Relaxed surfaces of ZrSbMg (I4/mmm)

Miller indices refer to the conventional cell with roughly a = 4.3 Å, c = 14.9 Å. A slab's termination, or an adsorbate's site, needn't be the most stable one. Unless it was free, the lattice is the bulk crystal's, which may come from another functional.

A (001) slab (4 Mg, 4 Sb and 4 Zr atoms), relaxed in r2SCAN:
12
Lattice="4.3638 0 0 0 4.3638 0 0 0 27.1684" pbc="T T F"
Mg 0 0 7.608
Sb 2.182 2.182 7.657
Zr 2.182 0 9.881
Zr 0 2.182 9.881
Sb 2.182 2.182 12.013
Mg 0 0 12.266
Mg 2.182 2.182 14.902
Sb 0 0 15.156
Zr 2.182 0 17.287
Zr 0 2.182 17.287
Sb 0 0 19.511
Mg 2.182 2.182 19.561
